Relaxed structures: P63mc CdS(11-20) on Fm-3m YN(100)

1 cell of CdS(11-20) on 4 of YN(100), with [1-100] along [011]; the film is strained by +2.2% and −3.8% in the plane and +1.3% along its normal. The learned potential PET-MAD placed the film on the substrate, for up to three pairs of terminations. DFT then relaxed up to 6 Å on each side of the interface, with the rest of the substrate held and the rest of the film rigid, and the same atoms of each slab alone.

The interface (18 Cd, 40 N, 18 S and 40 Y atoms), relaxed in r2SCAN+rVV10:
116
Lattice="6.9108 0 0 0 6.9108 0 0 0 56" pbc="T T F"
Y 1.728 1.726 7.365
Y 5.183 1.726 7.365
N 3.451 3.452 7.402
N 6.906 3.452 7.402
Y 1.728 5.181 7.365
Y 5.183 5.181 7.365
N 3.451 6.907 7.402
N 6.906 6.907 7.402
Y 0.003 0 9.746
Y 3.459 0 9.746
N 1.723 1.727 9.729
N 5.178 1.727 9.729
Y 0.003 3.456 9.746
Y 3.459 3.456 9.746
N 1.723 5.182 9.729
N 5.178 5.182 9.729
N 0 0 12.199
N 3.455 0 12.199
Y 1.728 1.728 12.199
Y 5.183 1.728 12.199
N 0 3.455 12.199
N 3.455 3.455 12.199
Y 1.728 5.183 12.199
Y 5.183 5.183 12.199
Y 0 0 14.643
Y 3.455 0 14.643
N 1.728 1.728 14.643
N 5.183 1.728 14.643
Y 0 3.455 14.643
Y 3.455 3.455 14.643
N 1.728 5.183 14.643
N 5.183 5.183 14.643
N 0 0 17.086
N 3.455 0 17.086
Y 1.728 1.728 17.086
Y 5.183 1.728 17.086
N 0 3.455 17.086
N 3.455 3.455 17.086
Y 1.728 5.183 17.086
Y 5.183 5.183 17.086
Y 0 0 19.529
Y 3.455 0 19.529
N 1.728 1.728 19.529
N 5.183 1.728 19.529
Y 0 3.455 19.529
Y 3.455 3.455 19.529
N 1.728 5.183 19.529
N 5.183 5.183 19.529
N 0 0 21.972
N 3.455 0 21.972
Y 1.728 1.728 21.972
Y 5.183 1.728 21.972
N 0 3.455 21.972
N 3.455 3.455 21.972
Y 1.728 5.183 21.972
Y 5.183 5.183 21.972
Y 0 0 24.416
Y 3.455 0 24.416
N 1.728 1.728 24.416
N 5.183 1.728 24.416
Y 0 3.455 24.416
Y 3.455 3.455 24.416
N 1.728 5.183 24.416
N 5.183 5.183 24.416
N 6.884 0.003 26.879
Y 1.728 1.72 26.852
Y 5.188 1.719 26.861
N 0.026 3.458 26.879
N 3.437 3.45 26.871
Y 1.722 5.175 26.861
Y 5.183 5.176 26.852
N 3.474 6.905 26.871
N 5.237 1.858 29.099
N 1.673 5.313 29.099
Y 6.889 0.011 29.287
N 1.727 1.663 29.342
Y 3.488 3.409 29.271
Y 0.021 3.466 29.287
N 5.183 5.119 29.342
Y 3.423 6.864 29.271
Cd 2.102 1.513 31.73
Cd 4.809 4.969 31.73
S 4.485 0.514 31.874
S 2.425 3.97 31.875
S 1.068 0.524 33.785
S 5.843 3.979 33.785
Cd 5.616 1.46 33.878
Cd 1.295 4.915 33.879
Cd 2.236 1.419 35.865
Cd 4.673 4.874 35.865
S 4.593 0.501 35.957
S 2.316 3.957 35.96
S 1.199 0.528 38.003
Cd 5.739 1.431 38.003
S 5.714 3.982 38.003
Cd 1.159 4.887 38.003
S 4.655 0.528 40.105
Cd 2.283 1.431 40.105
S 2.258 3.982 40.105
Cd 4.614 4.887 40.105
S 1.199 0.528 42.207
Cd 5.739 1.431 42.207
S 5.714 3.982 42.207
Cd 1.159 4.887 42.207
S 4.684 0.553 44.336
Cd 2.32 1.461 44.261
S 2.23 4.008 44.33
Cd 4.594 4.916 44.263
S 1.252 0.555 46.378
S 5.661 4.011 46.38
Cd 5.795 1.436 46.479
Cd 1.121 4.889 46.471
Cd 2.698 1.802 48.018
Cd 4.215 5.26 48.022
S 4.778 0.643 48.632
S 2.136 4.096 48.623

The strained slab of P63mc CdS(11-20) alone (18 Cd and 18 S atoms), relaxed in r2SCAN+rVV10:
36
Lattice="6.9108 0 0 0 6.9108 0 0 0 30.24" pbc="T T F"
S 4.776 0.605 6.594
S 2.135 4.058 6.6
Cd 2.699 1.763 7.207
Cd 4.211 5.221 7.202
Cd 5.794 1.397 8.747
S 1.252 0.515 8.847
S 5.66 3.972 8.844
Cd 1.12 4.85 8.754
S 4.683 0.516 10.892
S 2.229 3.971 10.897
Cd 2.318 1.423 10.963
Cd 4.593 4.878 10.961
S 1.198 0.491 13.017
Cd 5.737 1.394 13.017
S 5.713 3.945 13.017
Cd 1.158 4.85 13.017
S 4.653 0.491 15.119
Cd 2.282 1.394 15.119
S 2.257 3.945 15.119
Cd 4.613 4.85 15.119
S 1.198 0.491 17.221
Cd 5.737 1.394 17.221
S 5.713 3.945 17.221
Cd 1.158 4.85 17.221
Cd 2.318 1.424 19.275
S 2.229 3.971 19.344
Cd 4.593 4.878 19.277
S 4.683 0.516 19.351
S 1.251 0.518 21.392
S 5.66 3.974 21.394
Cd 5.794 1.399 21.493
Cd 1.12 4.852 21.485
Cd 2.697 1.764 23.032
Cd 4.213 5.223 23.037
S 4.777 0.606 23.646
S 2.135 4.059 23.637
